Monoclinic RbAuSeO2 from first principles

This crystal was built from RbAuSeS2 (C2/c; itself a constructed crystal) by replacing S by O.

How was it computed?
r2SCAN: meta-GGA DFT (our DFT code), gave the structure
HSE06: hybrid DFT (our DFT code), at the r2SCAN geometry
PBEsol: plane-wave DFT (our DFT code), relaxed for itself

Computing times, on virtual CPUs of a shared AMD EPYC server
Method | k-points | One run
r2SCAN (our DFT code) | 5×5×4 | 76 s on 1 CPU
PBEsol (our DFT code) | 5×5×4 | 49 s on 1 CPU
r2SCAN+D3(BJ)-ATM (our DFT code) | 5×5×4 | 36 s on 1 CPU
DD-RSH-CAM (VASP) | 3×3×2 | not given
HSE06 (our DFT code) | 3×3×2 | 48 s on 1 CPU
One run is the wall time to compute the 10-atom cell from scratch, at fixed geometry with those k-points, plus any analysis of its bands, orbitals and charges, which differs between methods. One run of DD-RSH-CAM (VASP) leaves out the run for its permittivity.

A machine-learned potential finds that this structure, once disturbed, distorts and gains at least 37 meV per atom.

Where are the atoms?
The crystal is monoclinic (C2/c). Its primitive cell in POSCAR format:
RbAuSeO2
1.0
2.8993 -6.1556 0.2123
2.8993 6.1556 0.2123
-1.4834 0 6.3181
O Se Rb Au
4 2 2 2
Direct
0.9019 0.6802 0.6178
0.0981 0.3198 0.3822
0.3198 0.0981 0.8822
0.6802 0.9019 0.1178
0.205 0.795 0.75
0.795 0.205 0.25
0.8976 0.1024 0.75
0.1024 0.8976 0.25
0.6056 0.3944 0.75
0.3944 0.6056 0.25

What does the calculation predict?
Property | r2SCAN | HSE06 | PBEsol
Band gap (eV) | 1.51 | 2.29 | 1.14
Formation energy (eV/atom) | −0.734 | n/a | −0.663
Volume per atom (Å³) | 22.94 | n/a | 22.23
Mean static permittivity | 6.4 | n/a | 7.4

In r2SCAN the gap is indirect. In GPAW, PBEsol gives a band gap of 1.01 eV (while in our DFT code it gives 1.14 eV). The machine-learned potential MACE-MPA-0 disagrees on the volume per atom, giving 26.28 Å³. The hybrid DD-RSH-CAM in the program VASP disagrees on the band gap, giving 3.40 eV.

What is known of its stability?
At 0 K, r2SCAN finds no imaginary vibration at the zone centre, though PBEsol finds almost no stiffness against one strain.